Relaxed surfaces of Ga2Ca11O36Na2Mg21 (P3m1)

Miller indices refer to the conventional cell with roughly a = 6.3 Å, c = 22.9 Å. A slab's termination, or an adsorbate's site, needn't be the most stable one. Unless it was free, the lattice is the bulk crystal's, which may come from another functional.

A (10-11) slab (22 Ca, 4 Ga, 42 Mg, 4 Na and 72 O atoms), relaxed in r2SCAN with the first 52 atoms held:
144
Lattice="6.2434 0 0 3.1217 23.5334 0 0 0 25.5447" pbc="T T F"
O 6.243 17.329 10.933
Ca 1.557 5.503 10.985
Ca 4.687 5.503 10.985
O 3.122 17.348 11.005
Mg 3.122 10.692 11.282
Mg 6.243 10.734 11.296
O 4.511 22.484 11.394
O 7.976 22.484 11.394
O 3.122 3.962 11.549
O 6.243 3.997 11.575
Mg 4.7 16.053 11.636
Mg 7.787 16.053 11.636
O 1.622 9.225 11.902
O 4.622 9.225 11.902
Ga 3.122 21.047 11.878
Ca 6.243 21.049 11.878
Mg 1.579 2.51 12.122
Mg 4.665 2.51 12.122
O 3.122 14.588 12.197
O 6.243 14.615 12.212
O 4.51 19.631 12.368
O 7.977 19.631 12.368
Ga 3.122 7.898 12.478
Mg 6.243 7.916 12.48
O 6.243 1.234 12.757
O 3.122 1.256 12.829
Ca 4.681 13.061 12.772
Ca 7.806 13.061 12.772
Mg 3.122 18.129 13.039
Na 6.243 18.163 13.05
O 1.614 6.622 13.071
O 4.63 6.622 13.071
O 6.243 11.344 13.28
O 3.122 11.369 13.298
Mg 4.678 23.343 13.344
Mg 7.809 23.343 13.344
Ca 3.122 4.881 13.623
Ca 6.243 4.898 13.622
O 4.625 16.685 13.661
O 7.862 16.685 13.661
O 3.122 21.932 13.736
Mg 1.557 10.069 13.919
Mg 4.686 10.069 13.919
O 6.243 22.048 13.967
O 1.546 3.382 14.181
O 4.698 3.382 14.181
Mg 6.243 15.439 14.238
Mg 3.122 15.414 14.253
O 3.122 8.629 14.43
O 6.243 8.636 14.504
Ca 4.682 20.428 14.511
Ca 7.805 20.428 14.511
Ca 4.682 13.521 7.2
O 6.244 2.118 7.588
Na 3.111 19.113 7.763
Ca 3.121 5.86 7.865
O 1.701 7.48 8.032
O 4.542 7.478 8.035
O 3.201 12.336 8.058
O 6.169 12.328 8.058
Mg 6.234 18.853 8.226
Mg 1.402 1.019 8.273
Mg 4.842 1.019 8.272
Ca 6.245 6.187 8.259
O 7.769 17.822 8.425
O 6.243 23.365 8.372
O 4.693 17.846 8.476
Mg 1.568 11.165 8.725
Mg 4.687 11.065 8.843
O 3.123 23.162 8.75
O 1.606 4.499 8.937
O 4.637 4.499 8.937
O 4.681 15.13 9.089
Mg 6.266 16.406 9.132
Mg 3.104 16.515 9.085
Ca 4.694 21.793 9.242
Ca 7.792 21.795 9.242
Mg 6.243 3.239 9.286
O 3.119 9.879 9.442
O 6.248 9.861 9.471
O 7.827 15.29 9.596
O 6.248 20.12 9.646
Mg 3.122 3.289 9.671
Mg 4.643 8.445 9.801
Mg 1.593 8.481 9.783
O 3.117 20.178 9.87
Ca 3.094 13.573 9.965
Ca 6.286 13.553 9.958
O 1.511 1.847 10.117
O 4.733 1.847 10.117
O 6.241 7.094 10.506
Mg 4.606 18.716 10.497
Mg 7.875 18.713 10.498
Na 3.122 0.452 10.746
O 3.123 7.165 10.713
O 4.691 12.045 10.724
O 7.805 12.037 10.693
Mg 6.244 0.495 10.801
Mg 3.121 1.918 14.701
Mg 6.243 1.872 14.725
O 4.682 13.955 14.895
O 7.806 13.956 14.856
Mg 1.524 7.297 14.985
Mg 4.716 7.299 14.984
O 3.12 18.865 15.062
O 6.245 18.943 15.144
O 1.562 0.675 15.286
O 4.68 0.675 15.287
Ca 3.139 12.479 15.604
Ca 6.226 12.468 15.61
O 6.24 5.982 15.727
Mg 4.684 17.512 15.741
Mg 7.803 17.545 15.726
O 3.12 5.888 15.86
O 4.688 10.687 15.927
Na 3.121 22.601 16.011
O 1.56 10.732 16.092
O 6.238 16.133 16.109
O 3.129 16.147 16.168
Mg 6.243 22.583 16.248
Mg 6.232 9.488 16.342
Mg 3.136 9.556 16.283
Ca 1.51 4.205 16.377
Ca 4.732 4.206 16.379
O 4.855 21.153 16.648
O 7.632 21.153 16.648
O 3.121 2.832 16.735
Mg 7.8 14.957 16.672
Mg 4.685 14.869 16.811
O 6.243 2.536 16.951
O 1.517 8.068 17.013
O 4.712 8.079 17.012
Ga 6.242 19.721 16.961
Mg 1.729 1.396 17.135
Mg 4.513 1.396 17.135
Mg 3.119 7.037 17.401
O 3.039 13.678 17.538
O 6.324 13.687 17.537
O 4.904 18.534 17.55
O 7.582 18.536 17.548
Ca 3.122 19.797 17.485
Ga 6.239 6.823 17.577
O 3.121 0.285 17.793
Ca 7.802 12.787 18.639

A (10-11) slab (22 Ca, 4 Ga, 42 Mg, 4 Na and 72 O atoms), relaxed in r2SCAN with the first 52 atoms held:
144
Lattice="6.2434 0 0 3.1217 23.5334 0 0 0 25.6315" pbc="T T F"
O 6.243 20.067 11.019
Mg 1.559 8.536 11.076
Mg 4.685 8.536 11.076
O 1.505 1.899 11.326
O 4.739 1.899 11.326
O 3.122 20.184 11.251
Ca 3.122 13.674 11.361
Ca 6.243 13.683 11.361
Mg 4.681 18.749 11.635
Mg 7.806 18.749 11.635
O 6.243 7.205 11.686
O 3.122 7.222 11.753
Na 3.122 0.403 11.932
Mg 6.243 0.429 11.943
O 4.693 11.961 11.889
O 7.794 11.961 11.889
Ca 1.557 5.503 12.208
Ca 4.687 5.503 12.208
O 3.122 17.348 12.229
O 6.243 17.329 12.156
Mg 3.122 10.692 12.505
Mg 6.243 10.734 12.519
O 4.511 22.484 12.617
O 7.976 22.484 12.617
O 3.122 3.962 12.772
O 6.243 3.997 12.798
Mg 4.7 16.053 12.859
Mg 7.787 16.053 12.859
O 1.622 9.225 13.125
O 4.622 9.225 13.125
Ga 3.122 21.047 13.102
Ca 6.243 21.049 13.102
Mg 1.579 2.51 13.345
Mg 4.665 2.51 13.345
O 3.122 14.588 13.42
O 6.243 14.615 13.435
O 4.51 19.631 13.591
O 7.977 19.631 13.591
Ga 3.122 7.898 13.702
Mg 6.243 7.916 13.703
O 6.243 1.234 13.98
Ca 4.681 13.061 13.996
Ca 7.806 13.061 13.996
O 3.122 1.256 14.052
O 1.614 6.622 14.295
O 4.63 6.622 14.295
Mg 3.122 18.129 14.263
Na 6.243 18.163 14.273
O 6.243 11.344 14.503
O 3.122 11.369 14.521
Mg 4.678 23.343 14.567
Mg 7.809 23.343 14.567
O 6.207 4.691 7.566
O 6.444 15.226 7.618
Ca 3.147 22.035 7.594
Ga 6.243 22.002 7.731
Ca 7.862 13.524 8.044
Mg 7.709 16.525 7.954
O 4.911 10.18 8.186
O 1.692 10.425 8.172
Mg 1.333 3.58 8.323
Mg 4.833 3.579 8.326
O 3.017 15.56 8.291
O 4.834 20.77 8.299
O 7.677 20.826 8.264
Ca 4.743 14.238 8.524
Mg 3.236 9.268 8.622
Ga 6.485 9.435 8.648
O 3.087 2.512 8.737
Na 3.116 19.144 8.831
O 6.217 2.235 8.884
Ca 6.126 6.248 9.146
O 1.437 7.886 9.069
Mg 6.115 19.216 9.144
O 4.503 7.719 9.187
Ca 2.984 6.292 9.447
O 3.225 12.637 9.367
O 6.321 12.649 9.388
O 7.586 17.859 9.388
Mg 4.662 1.046 9.46
Mg 1.572 1.056 9.451
O 3.125 23.168 9.65
O 6.241 23.2 9.595
Mg 4.765 11.387 9.811
O 4.72 17.93 9.76
Mg 1.697 11.361 9.942
O 1.528 4.556 10.124
O 4.597 4.571 10.108
Mg 3.196 16.469 10.182
Mg 6.194 16.56 10.349
Ca 7.814 21.611 10.432
Ca 4.668 21.621 10.452
O 3.128 9.855 10.644
O 6.286 9.856 10.635
Mg 3.103 3.229 10.746
Mg 6.232 3.212 10.805
O 4.71 15.219 10.794
O 7.794 15.302 10.904
O 4.613 16.621 14.822
O 7.872 16.659 14.837
Ca 3.121 4.822 14.889
Ca 6.243 4.882 14.884
Mg 1.564 10.099 14.986
Mg 4.679 10.106 14.993
O 3.124 21.935 15.019
O 6.245 22.077 15.152
Mg 3.057 15.431 15.434
Mg 6.313 15.501 15.379
O 1.501 3.45 15.604
O 4.741 3.451 15.604
O 3.12 8.637 15.7
O 6.245 8.634 15.741
Mg 6.245 1.824 15.887
Ca 4.711 20.437 15.947
Ca 7.788 20.392 15.954
O 7.812 13.81 16.056
Mg 3.122 2.069 16.216
Mg 1.555 7.174 16.211
Mg 4.688 7.174 16.212
O 3.128 18.827 16.25
O 4.67 13.846 16.32
O 6.256 18.85 16.396
O 1.584 0.722 16.478
O 4.661 0.726 16.478
Ca 3.079 12.422 16.745
Ca 6.286 12.441 16.742
Mg 4.702 17.613 16.653
Mg 7.799 17.446 16.812
O 3.121 6.025 16.931
O 6.244 6.033 16.934
Mg 6.248 23.072 16.922
O 1.562 10.677 17.216
O 4.68 10.696 17.186
O 6.189 16.234 17.265
O 3.194 16.267 17.324
Mg 3.13 9.573 17.456
Mg 6.234 9.578 17.455
Na 3.118 22.957 17.512
Ca 1.605 4.452 17.701
Ca 4.638 4.452 17.701
Mg 4.69 15.253 17.715
O 5.524 21.548 17.978
O 6.976 21.548 17.977
O 3.121 3.121 18.067

A (10-11) slab (22 Ca, 4 Ga, 42 Mg, 4 Na and 72 O atoms), relaxed in r2SCAN with the first 52 atoms held:
144
Lattice="6.2434 0 0 3.1217 23.5334 0 0 0 25.6315" pbc="T T F"
O 6.243 20.067 11.019
Mg 1.559 8.536 11.076
Mg 4.685 8.536 11.076
O 1.505 1.899 11.326
O 4.739 1.899 11.326
O 3.122 20.184 11.251
Ca 3.122 13.674 11.361
Ca 6.243 13.683 11.361
Mg 4.681 18.749 11.635
Mg 7.806 18.749 11.635
O 6.243 7.205 11.686
O 3.122 7.222 11.753
Na 3.122 0.403 11.932
Mg 6.243 0.429 11.943
O 4.693 11.961 11.889
O 7.794 11.961 11.889
Ca 1.557 5.503 12.208
Ca 4.687 5.503 12.208
O 3.122 17.348 12.229
O 6.243 17.329 12.156
Mg 3.122 10.692 12.505
Mg 6.243 10.734 12.519
O 4.511 22.484 12.617
O 7.976 22.484 12.617
O 3.122 3.962 12.772
O 6.243 3.997 12.798
Mg 4.7 16.053 12.859
Mg 7.787 16.053 12.859
O 1.622 9.225 13.125
O 4.622 9.225 13.125
Ga 3.122 21.047 13.102
Ca 6.243 21.049 13.102
Mg 1.579 2.51 13.345
Mg 4.665 2.51 13.345
O 3.122 14.588 13.42
O 6.243 14.615 13.435
O 4.51 19.631 13.591
O 7.977 19.631 13.591
Ga 3.122 7.898 13.702
Mg 6.243 7.916 13.703
O 6.243 1.234 13.98
Ca 4.681 13.061 13.996
Ca 7.806 13.061 13.996
O 3.122 1.256 14.052
O 1.614 6.622 14.295
O 4.63 6.622 14.295
Mg 3.122 18.129 14.263
Na 6.243 18.163 14.273
O 6.243 11.344 14.503
O 3.122 11.369 14.521
Mg 4.678 23.343 14.567
Mg 7.809 23.343 14.567
O 6.208 4.692 7.565
O 6.447 15.204 7.595
Ca 3.149 22.036 7.594
Ga 6.244 22.003 7.737
Ca 7.861 13.507 8.033
Mg 7.702 16.508 7.951
O 4.91 10.182 8.186
O 1.69 10.428 8.17
Mg 1.334 3.582 8.323
Mg 4.834 3.58 8.326
O 3.015 15.553 8.295
O 4.836 20.77 8.298
O 7.679 20.829 8.263
Ca 4.744 14.236 8.52
Mg 3.233 9.271 8.621
O 3.087 2.512 8.737
Ga 6.485 9.437 8.65
Na 3.112 19.139 8.823
O 6.217 2.236 8.883
Ca 6.128 6.249 9.146
O 1.439 7.89 9.065
Mg 6.112 19.213 9.142
O 4.506 7.723 9.182
O 3.225 12.633 9.367
O 6.32 12.645 9.388
O 7.58 17.853 9.379
Mg 4.662 1.048 9.46
Mg 1.572 1.058 9.451
Ca 2.987 6.294 9.452
O 3.126 23.168 9.648
O 6.241 23.199 9.59
Mg 4.763 11.386 9.818
O 4.717 17.93 9.758
Mg 1.697 11.361 9.945
O 1.529 4.558 10.121
O 4.597 4.573 10.105
Mg 3.196 16.466 10.179
Mg 6.193 16.561 10.351
Ca 7.815 21.611 10.433
Ca 4.668 21.62 10.453
O 3.128 9.856 10.64
O 6.286 9.856 10.631
Mg 3.103 3.23 10.748
Mg 6.232 3.213 10.807
O 4.711 15.218 10.792
O 7.792 15.304 10.902
O 4.614 16.623 14.82
O 7.873 16.661 14.837
Ca 3.119 4.824 14.892
Ca 6.244 4.883 14.887
Mg 1.564 10.096 14.994
Mg 4.679 10.103 15
O 3.125 21.931 15.013
O 6.244 22.073 15.153
Mg 3.058 15.428 15.436
Mg 6.315 15.495 15.382
O 1.499 3.439 15.605
O 4.739 3.454 15.599
O 3.12 8.637 15.695
O 6.245 8.633 15.74
Mg 6.247 1.827 15.887
Ca 4.713 20.439 15.943
Ca 7.793 20.391 15.952
O 7.81 13.815 16.054
Mg 3.114 2.072 16.219
Mg 1.554 7.179 16.214
Mg 4.688 7.177 16.216
O 4.67 13.85 16.316
O 3.134 18.83 16.25
O 6.257 18.852 16.397
O 1.578 0.698 16.491
O 4.654 0.742 16.463
Ca 3.078 12.418 16.742
Ca 6.284 12.434 16.737
Mg 4.702 17.61 16.652
Mg 7.802 17.442 16.814
O 3.12 6.02 16.926
O 6.243 6.026 16.929
Mg 6.263 23.071 16.921
O 1.561 10.679 17.202
O 4.68 10.699 17.175
O 6.189 16.238 17.265
O 3.197 16.269 17.324
Mg 3.13 9.568 17.466
Mg 6.233 9.574 17.465
Na 9.282 22.964 17.516
Ca 1.605 4.46 17.707
Ca 4.635 4.454 17.7
Mg 4.691 15.251 17.714
O 5.74 21.481 17.993
O 7.18 21.617 17.958
O 3.118 3.119 18.063

A (10-10) slab (22 Ca, 4 Ga, 42 Mg, 4 Na and 72 O atoms), relaxed in r2SCAN with the first 60 atoms held:
144
Lattice="6.2434 0 0 0 22.9038 0 0 0 25.8374" pbc="T T F"
O 1.734 21.637 11.017
O 4.51 21.637 11.017
Mg 1.565 2.569 11.114
Mg 4.678 2.569 11.114
O 1.576 6.238 11.108
O 4.668 6.238 11.108
Mg 1.559 10.26 11.118
Mg 4.685 10.26 11.118
O 1.551 13.781 11.123
O 4.693 13.781 11.123
Mg 1.543 17.986 11.127
Mg 4.7 17.986 11.127
O 3.122 1.286 11.82
O 0 1.452 12.018
Mg 0 4.934 12.018
Mg 3.122 4.917 12.039
O 0 9.105 12.018
Mg 0 12.731 12.018
Mg 3.122 12.687 12.014
O 0 16.719 12.018
O 3.122 16.689 12.009
Mg 3.122 20.328 12.016
Na 0 20.364 12.018
O 3.122 9.137 12.079
Ca 1.562 0 12.92
Ca 4.682 0 12.92
O 1.505 3.858 12.887
O 4.739 3.858 12.887
Ca 1.557 7.569 12.917
Ca 4.687 7.569 12.917
Ca 1.563 15.335 12.92
Ca 4.681 15.335 12.92
O 1.622 11.402 12.954
O 4.622 11.402 12.954
O 1.618 19.066 12.952
O 4.625 19.066 12.952
Na 3.122 2.541 13.82
Mg 0 2.569 13.826
O 0 6.238 13.838
O 3.122 6.198 13.82
Ga 3.122 10.243 13.82
Mg 0 10.26 13.818
O 0 13.781 13.809
O 3.122 13.809 13.82
Mg 0 17.986 13.8
Mg 3.122 17.965 13.82
O 3.122 21.47 13.82
O 0 21.637 14.02
Mg 1.579 4.917 14.711
Mg 4.665 4.917 14.711
O 1.614 9.137 14.691
O 4.63 9.137 14.691
Mg 1.557 12.687 14.724
Mg 4.686 12.687 14.724
O 1.553 16.689 14.726
O 4.69 16.689 14.726
Mg 1.559 20.328 14.723
Mg 4.684 20.328 14.723
O 1.389 1.286 14.821
O 4.854 1.286 14.821
Ca 4.603 13.361 6.954
Ca 1.675 21.03 7.003
Ca 1.609 7.152 7.423
O 4.559 11.281 7.701
O 1.326 11.11 7.827
O 4.681 18.837 7.817
O 1.635 19.084 7.759
Na 6.216 2.451 8.407
O 3.074 5.934 8.437
O 0.103 6.001 8.42
O 0.086 21.346 8.409
Mg 3.007 10.349 8.531
Ga 6.016 10.491 8.526
O 3.122 13.655 8.456
O 6.035 13.667 8.478
Mg 0.101 18.05 8.537
Mg 3.065 18.015 8.589
O 3.067 21.608 8.615
Mg 3.115 2.361 8.894
O 1.686 8.756 9.033
Mg 1.462 12.766 9.048
Mg 4.689 20.37 9.168
O 1.628 1.392 9.334
O 4.788 9.164 9.297
O 1.56 16.806 9.337
O 4.668 16.852 9.316
O 4.574 1.357 9.366
Mg 4.742 5.148 9.388
Mg 1.545 5.057 9.518
Mg 4.558 12.664 9.505
Mg 1.553 20.273 9.519
Ca 6.235 15.319 9.941
Ca 3.095 15.307 9.952
Ca 0.003 22.855 9.976
Ca 0.026 7.649 10.073
Ca 3.23 7.61 10.067
Ga 3.139 22.728 10.143
O 3.117 3.797 10.202
O 6.229 3.851 10.213
O 3.115 11.345 10.338
O 6.195 11.371 10.317
O 0.02 19.105 10.251
O 3.102 19.141 10.353
O 6.184 3.86 15.521
O 3.189 3.927 15.62
O 3.099 11.512 15.637
Ga 0.012 0.201 15.672
O 0.027 11.524 15.67
Ca 3.149 15.341 15.701
Ca 6.213 15.357 15.708
O 3.133 19.037 15.664
O 0.001 19.086 15.695
Ca 3.131 0.057 15.841
Ca 0.036 7.519 15.788
Ca 3.092 7.497 15.807
Mg 4.662 2.667 16.33
Mg 1.591 17.87 16.329
Mg 4.692 10.167 16.371
O 1.545 6.141 16.525
Mg 1.572 10.031 16.538
Mg 4.648 17.793 16.452
O 1.476 21.536 16.469
O 4.746 21.511 16.484
O 4.679 13.745 16.57
Mg 1.574 2.434 16.912
O 1.56 13.92 16.864
Mg 6.24 20.585 16.948
O 4.701 6.495 17.004
O 6.19 1.272 17.24
Mg 3.133 12.756 17.209
Mg 6.228 12.76 17.209
O 3.27 1.534 17.426
Mg 3.088 4.8 17.426
Mg 0.054 4.854 17.364
O 3.218 9.293 17.386
O 6.17 9.275 17.356
O 0.084 16.898 17.397
O 3.035 16.856 17.413
Na 3.106 20.506 17.451
O 4.737 3.9 18.082
O 1.532 3.927 18.201
Ca 4.701 8.133 18.48
Ca 1.546 15.807 18.491
Ca 4.812 1.94 18.847
